Relaxed structures: amorphous Si52N48 at 2.558 g/cm³

A learned potential made each cell by melting and quenching, and DFT then relaxed it at 0 K.

A cell of the glass, at a fixed density (48 N and 52 Si atoms), relaxed in r2SCAN+rVV10:
100
Lattice="11.1454 0 0 0 11.1454 0 0 0 11.1454" pbc="T T T"
N 10.176 6.604 0.094
N 1.19 8.354 0.237
Si 10.738 4.92 0.261
Si 8.292 9.63 0.279
Si 5.398 10.304 0.289
Si 2.965 8.324 0.473
N 9.445 3.854 0.691
Si 5.201 2.352 0.823
Si 2.412 5.333 0.756
N 3.356 6.765 1.143
Si 10.836 7.937 1.093
N 3.949 9.652 1.116
N 6.869 9.967 1.215
N 9.664 9.308 1.327
N 0.844 4.897 1.508
Si 4.901 6.041 1.619
Si 3.525 3.506 1.856
Si 7.31 5.601 2.186
Si 9.252 3.487 2.42
N 2.247 2.606 2.627
Si 6.412 3.312 2.593
N 10.716 2.743 2.882
Si 0.949 3.758 2.854
Si 3.966 9.649 2.874
Si 6.985 9.868 2.929
N 7.923 2.532 3.017
N 8.89 5.066 2.967
Si 9.379 9.859 3.043
N 5.534 8.971 3.291
N 4.738 6.211 3.414
N 7.309 6.848 3.501
Si 10.794 7.441 3.475
N 3.908 0.168 3.626
N 9.435 0.366 3.635
N 1.092 0.338 3.717
Si 2.561 1.279 3.769
Si 4.676 4.489 3.767
Si 10.823 1.319 3.871
N 6.688 0.12 3.961
Si 5.796 7.434 4.016
N 10.642 9.13 3.995
Si 8.002 1.203 4.144
Si 8.845 6.35 4.116
Si 2.647 8.373 4.348
N 1.105 4.471 4.5
Si 0.94 9.938 4.596
Si 5.217 0.065 4.886
Si 1.132 6.243 4.905
N 2.65 2.162 5.297
N 10.901 2.022 5.486
Si 1.167 3.034 5.658
N 5.576 7.817 5.68
N 8.152 1.629 5.84
Si 4.39 9.121 5.839
N 5.306 1.398 6.037
Si 4.008 4.809 6.06
N 0.981 10.18 6.303
Si 8.472 6.29 6.502
Si 3.685 1.727 6.686
Si 9.691 1.753 6.688
Si 6.789 1.805 6.904
Si 6.136 6.891 6.986
N 5.173 5.5 7.135
N 1.194 3.433 7.327
Si 0.181 6.368 7.328
N 4.008 3.329 7.433
N 3.662 9.169 7.425
N 6.86 3.453 7.509
Si 10.956 10.018 7.547
Si 2.309 10.349 7.531
N 9.841 0.241 7.641
N 2.98 0.68 7.703
N 9.616 3.196 7.743
Si 2.571 4.348 7.753
Si 9.373 8.157 7.839
Si 8.314 4.357 7.88
N 8.018 9.292 8.075
Si 5.432 4.121 8.164
Si 10.993 4.113 8.197
N 7.09 0.87 8.328
N 5.814 7.645 8.47
Si 8.397 10.91 8.505
N 1.09 9.814 8.735
N 1.065 6.934 8.76
Si 4.451 8.684 8.879
Si 6.898 8.681 9.273
N 8.493 5.23 9.469
Si 1.703 5.489 9.626
Si 1.476 8.41 9.604
N 0.305 4.422 9.855
Si 9.058 6.898 9.923
N 3.173 8.291 9.911
N 5.565 9.596 9.884
Si 7.025 1.145 10.081
N 7.303 2.809 10.315
N 8.258 10.991 10.274
Si 5.776 4.032 10.549
N 7.955 8.131 10.53
Si 8.068 4.198 10.862
N 5.584 0.87 11.118

A cell of the glass, at a fixed density (48 N and 52 Si atoms), relaxed in r2SCAN+rVV10:
100
Lattice="11.1454 0 0 0 11.1454 0 0 0 11.1454" pbc="T T T"
Si 9.013 7.187 0.203
Si 1.331 1.18 0.346
N 1.853 2.899 0.252
N 10.752 0.935 0.504
Si 9.836 4.245 0.57
N 5.345 6.254 0.64
N 6.165 3.418 0.698
Si 4.981 2.204 1.142
N 8.512 4.663 1.63
N 8.283 10.139 1.67
N 10.668 3.278 1.795
N 1.965 1.024 1.932
Si 9.981 1.669 1.864
Si 2.327 2.748 1.943
N 8.264 1.87 1.98
Si 7.336 3.41 1.971
N 9.008 7.349 1.961
Si 5.149 0.112 2.121
N 3.919 3.187 2.223
Si 7.428 0.341 2.437
Si 5.236 6.406 2.365
Si 9.002 5.841 2.846
Si 8.334 8.762 2.753
N 10.572 0.872 3.267
Si 4.64 4.303 3.336
Si 1.11 0.975 3.369
N 6.408 3.834 3.429
Si 10.979 3.755 3.394
N 10.722 5.468 3.474
Si 6.145 8.142 3.528
N 1.469 2.901 3.595
N 4.651 0.154 3.855
Si 6.898 5.505 3.948
N 9.063 9.381 4.244
N 1.761 0.137 4.643
Si 7.939 10.809 4.639
Si 9.694 1.299 4.715
N 10.028 3.055 4.681
N 3.521 4.406 4.729
Si 5.635 10.058 4.655
Si 0.06 6.398 4.905
Si 3.471 0.286 5.073
Si 2.444 3.129 5.144
N 1.79 6.743 5.325
Si 10.049 8.425 5.318
Si 5.535 6.698 5.514
Si 3.289 5.805 5.786
N 3.349 1.842 5.9
N 0.406 9.227 5.907
N 10.53 0.696 6.106
Si 10.603 3.768 6.14
Si 0.813 10.907 6.054
N 10.447 5.481 6.221
Si 1.891 8.276 6.218
N 1.21 3.599 6.252
Si 4.105 9.527 6.329
N 8.909 7.702 6.5
Si 7.602 8.705 7.267
N 1.761 0.173 7.449
N 9.826 2.975 7.437
Si 9.595 6.395 7.389
N 2.986 5.351 7.521
Si 9.831 1.258 7.578
Si 3.081 1.361 7.565
Si 1.785 4.084 7.815
Si 6.112 6.879 7.774
Si 5.623 10.41 8.1
N 8.727 9.636 8.268
N 4.335 0.534 8.432
Si 7.951 0.092 8.483
N 8.85 5.261 8.489
Si 1.233 8.004 8.475
N 2.579 2.729 8.556
N 10.666 7.252 8.614
Si 9.921 3.943 8.836
N 0.432 4.58 8.856
N 10.82 0.966 8.975
Si 1.039 11.057 8.978
Si 3.475 5.979 9.117
N 4.882 6.999 9.111
N 0.486 9.452 9.082
Si 7.303 5.591 9.233
Si 9.997 8.9 9.179
N 1.909 6.804 9.603
Si 0.327 6.042 9.747
Si 3.953 0.34 10.115
N 3.932 4.602 10.143
N 8.4 0.401 10.22
Si 3.124 3.077 10.184
N 2.134 0.257 10.27
Si 9.811 1.369 10.308
N 9.579 3.158 10.343
N 7.541 6.889 10.434
Si 5.735 9.802 10.491
Si 5.814 7.459 10.613
N 4.238 1.899 10.775
Si 5.59 4.733 10.842
N 9.362 8.793 10.758
N 10.295 5.853 11.049
Si 8.126 10.066 11.107

A cell of the glass, at a fixed density (48 N and 52 Si atoms), relaxed in r2SCAN+rVV10:
100
Lattice="11.1454 0 0 0 11.1454 0 0 0 11.1454" pbc="T T T"
N 8.773 3.721 0.131
Si 0.805 5.136 0.248
Si 0.541 9.942 0.158
N 1.097 0.417 0.272
Si 2.214 3.245 0.267
Si 8.666 4.599 1.521
Si 10.145 7.804 1.463
Si 6.731 6.49 1.625
N 0.412 8.936 1.582
Si 6.699 9.959 1.578
Si 3.958 10.575 1.634
N 2.455 2.273 1.683
Si 1.519 0.817 1.897
Si 10.675 5.72 2.136
N 5.072 9.385 2.229
N 4.602 0.946 2.269
N 2.413 10.482 2.348
Si 8.095 8.374 2.463
N 5.191 6.521 2.596
Si 3.744 2.376 2.81
Si 6.174 0.669 2.936
Si 1.582 9.062 2.927
N 5.089 3.576 2.999
N 8.289 3.652 3.013
Si 4.585 8.064 3.194
N 0.501 1.027 3.295
Si 6.722 2.928 3.443
N 2.827 7.895 3.434
Si 4.843 5.186 3.616
N 7.906 8.922 4.129
N 2.749 2.54 4.26
N 3.251 5.16 4.266
Si 9.344 3.456 4.449
N 0.631 9.355 4.405
Si 1.049 2.213 4.506
Si 0.142 11.032 4.603
N 5.992 11.133 4.558
N 11.082 3.674 4.715
Si 2.558 6.676 4.693
N 5.305 8.312 4.795
Si 6.482 9.529 4.97
N 5.783 5.532 5.103
N 9.635 10.961 5.073
N 0.916 6.569 5.182
Si 8.863 1.376 5.398
Si 3.122 3.78 5.393
Si 8.864 9.471 5.44
Si 6.582 1.29 5.579
Si 6.784 4.205 5.584
N 8.519 4.408 5.706
Si 0.358 8.159 5.704
N 0.865 0.984 5.757
Si 0.501 4.959 5.845
Si 5.175 6.983 5.902
N 3.459 6.989 6.17
N 9.828 8.276 6.241
N 7.45 9.825 6.441
N 1.821 4.076 6.485
N 4.029 3.144 6.721
N 1.319 8.567 7.095
Si 5.681 2.957 7.183
N 10.677 5.438 7.189
Si 9.08 4.781 7.316
Si 0.419 1.071 7.424
N 5.907 7.291 7.414
Si 9.297 1.82 7.609
Si 2.663 7.589 7.556
Si 9.195 7.645 7.774
Si 2.632 3.241 7.87
N 8.273 6.165 7.989
Si 7.611 10.193 8.143
N 9.051 3.396 8.324
N 0.025 10.732 8.299
N 1.621 1.879 8.429
N 8.533 0.457 8.549
Si 5.363 8.474 8.51
N 3.68 8.651 8.503
Si 0.604 9.134 8.548
Si 6.575 6.061 8.555
Si 0.257 5.986 8.702
N 1.93 6.452 8.66
N 8.423 8.805 8.8
N 10.588 7.66 8.914
N 6.049 10.048 8.87
Si 6.11 3.825 9.392
Si 9.976 0.219 9.472
Si 3.772 4.038 9.816
N 11.021 4.779 9.865
N 10.464 1.814 9.989
Si 9.745 3.475 9.973
N 1.484 9.144 10.059
Si 1.055 1.747 10.161
Si 2.69 6.045 10.231
Si 9.45 8.492 10.223
Si 3.166 8.902 10.183
Si 5.716 9.822 10.595
N 10.085 10.063 10.61
Si 5.521 7.316 10.709
N 3.708 7.344 10.836
N 4.036 10.195 11.015

A cell of the glass, at a fixed density (48 N and 52 Si atoms), relaxed in r2SCAN+rVV10:
100
Lattice="11.1454 0 0 0 11.1454 0 0 0 11.1454" pbc="T T T"
Si 8.94 7.464 0.199
Si 2.189 1.167 0.268
N 3.731 0.228 0.458
Si 0.606 4.946 0.507
N 0.678 6.692 0.479
Si 6.697 3.381 0.558
N 2.5 8.87 0.649
Si 8.041 10.342 0.769
Si 9.395 3.945 0.921
Si 6.197 6.65 0.94
N 10.233 2.298 1.042
N 6.427 11.119 1.04
Si 1.512 7.647 1.599
Si 3.507 9.99 1.604
Si 5.152 4.793 1.779
N 1.789 1.838 1.85
N 9.239 7.456 1.929
Si 6.199 1.494 1.983
Si 2.666 4.875 2.179
Si 5.21 8.326 2.16
N 8.962 10.181 2.275
Si 0.125 2.162 2.423
Si 8.119 6.231 2.363
N 8.889 4.667 2.462
N 2.463 6.6 2.636
N 0.571 8.787 2.584
Si 9.946 8.718 2.788
N 7.604 1.551 2.97
N 2.72 10.681 2.993
N 4.568 1.894 3.088
Si 2.837 1.302 3.17
Si 8.922 0.416 3.348
N 10.561 0.999 3.491
N 5.515 4.707 3.547
N 0.038 3.565 3.565
N 4.966 7.514 3.673
N 2.851 4.006 3.771
Si 1.573 9.631 3.76
Si 9.539 4.126 3.979
N 7.57 6.577 3.979
Si 4.54 3.384 4.124
Si 3.337 7.078 4.069
Si 5.947 6.234 4.352
N 9.738 8.351 4.472
N 1.834 1.74 4.625
Si 7.843 2.239 4.599
Si 1.432 3.489 4.63
N 2.498 8.478 4.694
N 8.411 0.577 5.03
Si 0.347 0.899 5.007
N 0.605 10.322 5.008
Si 8.811 6.995 5.072
N 9.71 5.448 5.15
Si 10.665 9.169 5.671
Si 6.097 2.858 6.146
Si 3.826 5.86 6.143
N 5.596 6.226 6.069
N 0.995 4.187 6.212
Si 2.074 8.072 6.262
Si 9.204 0.345 6.503
N 10.649 1.365 6.465
N 0.451 8.013 6.538
Si 10.53 4.933 6.606
N 8.115 7.529 6.585
N 9.613 9.882 6.783
N 3.047 7.114 7.18
Si 6.885 6.495 7.257
N 9.387 3.827 7.429
Si 7.615 4.246 7.553
Si 2.217 4.269 7.599
Si 8.752 8.741 7.725
Si 10.949 6.934 7.775
N 8.59 1.119 7.93
Si 9.96 2.239 7.884
Si 5.453 1.832 8.355
N 7.58 9.709 8.565
Si 3.322 2.529 8.744
Si 2.517 6.381 8.712
N 9.822 7.829 8.68
N 6.409 7.214 8.807
N 0.912 6.833 9.065
Si 7.861 0.189 9.173
N 2.425 9.543 9.273
N 6.167 0.706 9.503
N 10.693 2.25 9.452
Si 6.068 3.921 9.477
Si 0.917 3.427 9.66
Si 6.693 8.712 9.669
N 3.75 6.913 9.841
Si 5.398 6.243 9.879
N 2.345 2.351 10.138
Si 3.535 8.648 10.14
Si 10.981 7.712 10.232
N 5.152 9.354 10.264
Si 1.214 9.701 10.448
N 8.862 0.225 10.65
Si 10.371 1.162 10.821
Si 5.301 11.019 10.823
N 0.75 0.183 10.996
N 7.76 8.802 11.095

A cell of the glass, at a fixed density (48 N and 52 Si atoms), relaxed in r2SCAN+rVV10:
100
Lattice="11.1454 0 0 0 11.1454 0 0 0 11.1454" pbc="T T T"
Si 0.218 4.678 0.033
Si 7.012 6.246 0.013
N 0.982 10.809 0.322
N 5.792 7.165 0.831
Si 1.848 1.091 0.9
N 7.295 4.781 1.048
Si 2.573 7.084 1.033
Si 5.733 3.897 1.065
Si 10.426 2.777 1.209
N 5.298 2.149 1.253
N 10.894 8.121 1.285
Si 3.863 9.967 1.273
Si 9.234 7.596 1.363
N 2.537 8.823 1.386
Si 0.871 9.423 1.459
Si 0.418 6.348 1.684
N 0.876 2.235 1.759
Si 4.656 6.437 2.003
N 3.004 0.317 2.149
N 9.699 6.088 2.065
Si 6.277 8.25 2.088
N 4.836 4.755 2.234
Si 8.587 4.819 2.334
N 7.99 8.389 2.339
N 5.306 9.724 2.325
N 9.299 3.207 2.508
Si 4.298 1.522 2.583
N 0.576 10.105 3.062
N 3.293 2.752 3.196
Si 1.551 2.839 3.305
N 5.498 7.225 3.311
Si 4.008 4.245 3.667
Si 1.722 5.303 3.744
Si 1.863 11.11 3.685
N 5.154 0.871 3.941
Si 5.684 10.337 3.95
Si 8.317 8.811 4.007
N 8.168 4.782 4.08
N 1.101 1.434 4.232
Si 8.736 3.134 4.219
N 7.407 10.303 4.294
Si 10.52 9.756 4.362
N 7.539 1.959 4.829
Si 5.803 2.1 5.048
N 5.219 3.765 4.953
Si 5.812 7.524 4.962
N 7.638 7.514 5.031
N 9.853 0.134 5.055
N 5.202 9.154 5.248
Si 8.139 0.365 5.311
Si 10.951 1.451 5.337
N 10.009 2.881 5.325
Si 8.357 5.931 5.4
Si 1.579 6.678 5.792
Si 2.498 10.591 5.866
N 5.002 6.397 6.065
Si 0.76 8.976 6.094
Si 5.714 4.818 6.307
N 5.299 1.576 6.632
Si 10.744 5.737 6.586
N 7.364 5.27 6.679
Si 4.226 9.3 6.7
N 0.41 1.805 6.931
Si 10.587 3.378 6.922
N 7.659 0.128 7.078
Si 3.658 6.91 7.131
Si 1.956 1.145 7.42
Si 6.014 0.393 7.653
N 5.205 4.05 7.79
Si 4.492 2.508 7.864
N 4.98 10.217 8.011
N 2.775 2.562 8.11
Si 10.877 9.497 8.233
Si 8.802 10.656 8.275
Si 7.842 5.688 8.354
N 3.698 6.063 8.744
Si 0.04 6.45 8.813
N 2.375 11.126 8.789
Si 9.427 3.998 8.968
N 10.414 8.012 9.058
N 5.054 1.371 9.187
Si 5.053 5.002 9.233
N 8.085 9.442 9.327
Si 4.026 10.891 9.35
Si 8.718 7.803 9.393
N 6.522 5.829 9.531
N 8.967 0.607 9.667
Si 1.947 2.756 9.718
Si 0.906 11.062 9.731
N 0.501 1.705 9.774
N 10.421 5.211 9.801
Si 2.291 6.048 9.829
Si 9.909 1.995 10.185
N 1.764 4.372 10.272
N 4.981 3.88 10.587
Si 4.596 2.165 10.788
Si 8.297 10.51 10.753
N 2.899 1.899 10.917
N 4.287 10.425 10.898
N 8.403 7.249 11.013

A cell of the glass, at a fixed density (48 N and 52 Si atoms), relaxed in r2SCAN+rVV10:
100
Lattice="11.1454 0 0 0 11.1454 0 0 0 11.1454" pbc="T T T"
N 9.279 6.359 0.213
N 6.315 7.151 0.176
N 2.527 3.982 0.514
N 3.355 0.499 0.63
Si 7.886 2.833 0.614
Si 9.499 8.084 0.601
N 4.937 9.408 0.574
Si 3.232 9.887 0.624
Si 6.488 5.466 0.707
Si 4.142 3.573 0.87
N 0.067 8.5 0.912
N 4.904 5.08 1.237
Si 1.76 5.418 1.159
Si 6.73 0.811 1.254
N 8.993 3.792 1.488
Si 5.945 8.227 1.542
Si 10.684 3.418 1.579
Si 8.566 5.482 1.648
Si 4.433 0.889 1.976
N 0.365 4.861 2.012
N 2.5 9.564 2.129
N 4.292 2.601 2.291
N 2.648 6.303 2.311
Si 8.131 8.56 2.498
Si 0.961 8.783 2.45
Si 4.298 5.972 2.572
N 5.306 7.338 2.977
Si 7.729 10.775 3.223
Si 3.076 10.71 3.397
Si 11.109 5.275 3.718
Si 9.024 6.477 3.747
Si 1.64 6.88 3.667
Si 3.977 3.244 3.819
Si 10.356 2.435 3.9
N 4.293 4.931 3.932
N 1.651 0.384 4.006
Si 0.485 10.203 4.173
N 6.271 11.039 4.164
Si 9.733 0.206 4.499
N 2.394 3.176 4.456
Si 1.315 1.897 4.843
Si 5.74 7.115 4.849
N 3.714 9.843 4.771
Si 8.118 2.748 5.046
N 2.641 7.157 5.114
N 4.632 2.39 5.227
Si 7.464 5.248 5.181
Si 3.875 5.891 5.34
Si 5.335 10.183 5.32
Si 6.012 1.3 5.373
N 1.049 9.362 5.691
Si 2.707 8.802 5.78
Si 3.149 3.072 6.049
N 5.842 8.628 5.953
N 10.277 0.107 6.315
N 1.878 2.047 6.632
N 3.504 4.702 6.612
N 8.794 2.513 6.719
N 7.337 4.87 6.966
Si 0.224 10.056 7.012
Si 9.608 1.186 7.426
N 3.415 8.959 7.457
Si 5.1 8.405 7.56
N 5.047 6.72 7.706
Si 8.071 3.565 7.856
N 10.381 8.952 8.024
Si 6.409 5.744 8.112
N 1.395 10.816 8.104
Si 1.3 1.427 8.155
Si 3.904 5.434 8.154
N 8.615 0.091 8.505
N 10.783 1.867 8.514
N 6.918 2.43 8.711
Si 10.987 7.373 8.85
Si 2.771 9.96 8.776
N 5.274 4.65 8.875
Si 9.14 9.682 8.926
N 7.621 6.551 9.021
N 5.994 8.957 9.034
N 9.232 4.224 9.061
Si 1.757 5.643 9.257
N 4.103 11.002 9.333
N 2.232 2.029 9.492
Si 7.669 1.087 9.588
Si 9.171 5.909 9.617
Si 5.868 3.348 9.745
Si 10.054 2.821 9.8
Si 7.068 7.871 9.95
Si 5.449 10.183 10.17
Si 3.584 1.259 10.262
Si 1.607 3.447 10.311
N 8.589 8.817 10.28
N 2.348 9.229 10.368
N 8.806 1.913 10.58
N 6.653 0.192 10.657
N 4.651 2.572 10.655
Si 1.078 8.043 10.679
N 1.618 6.396 10.86
N 0.05 3.162 11.016
N 6.887 4.028 10.955
